Relaxed surfaces of V2O3 (R-3c)

Miller indices refer to the conventional cell with roughly a = 5.0 Å, c = 13.9 Å. A slab's termination, or an adsorbate's site, needn't be the most stable one. Unless it was free, the lattice is the bulk crystal's, which may come from another functional.

A (10-14) slab (24 O and 16 V atoms, net moment 1 μB), relaxed in r2SCAN:
40
Lattice="4.9934 0 0 0 7.2631 0 0 0 25.4842" pbc="T T F"
O 1.637 0.734 7.386
O 4.23 1.757 8.117
O 0.639 5.314 8.067
V 0.036 7.205 8.392
V 4.97 3.515 8.539
V 2.5 1.176 8.732
O 1.745 2.986 9.102
V 2.3 4.914 9.051
O 3.264 6.648 9.125
O 0.936 0.417 9.96
O 4.025 4.05 10.023
O 3.261 1.414 10.822
O 1.709 5.049 10.898
V 2.501 3.181 11.083
V 2.501 6.869 11.052
V 0.014 0.862 11.678
V 4.96 4.489 11.746
O 0.764 2.65 11.901
O 4.218 6.285 11.891
O 1.607 0.047 12.721
O 3.386 3.642 12.763
O 4.229 1.039 13.584
O 0.776 4.667 13.593
V 0.034 6.463 13.738
V 4.979 2.827 13.806
V 2.492 0.508 14.402
V 2.492 4.083 14.432
O 3.285 5.902 14.587
O 1.733 2.275 14.662
O 4.058 3.271 15.524
O 0.969 6.902 15.461
O 3.248 0.702 16.382
O 1.73 4.303 16.359
V 2.694 6.037 16.433
V 2.494 2.512 16.752
V 0.023 0.173 16.946
V 4.957 3.747 17.092
O 0.763 1.931 17.367
O 4.354 5.638 17.417
O 3.356 2.955 18.098
